Relaxed structures from a DFT study of gaseous ZnFI; name: fluoroiodozinc

They can include metastable forms and fragments. An ion may have rearranged or come apart. Learned potentials proposed many of the starting structures.

The neutral form of ZnFI (1 F, 1 I and 1 Zn atoms, singlet), relaxed in ωB97X-D3(BJ):
3
pbc="F F F"
Zn -0.167 0.063 0.111
F -1.55 0.589 1.047
I 1.717 -0.652 -1.157

The cation of ZnFI (1 F, 1 I and 1 Zn atoms, charge +1, doublet), relaxed in ωB97X-D3(BJ):
3
pbc="F F F"
Zn -0.214 0.076 0.138
F -1.569 0.595 1.057
I 1.784 -0.671 -1.196

The anion of ZnFI (1 F, 1 I and 1 Zn atoms, charge -1, doublet), relaxed in ωB97X-D3(BJ):
3
pbc="F F F"
Zn -0.648 0.098 -0.466
F -1.21 0.547 1.257
I 1.858 -0.645 -0.791
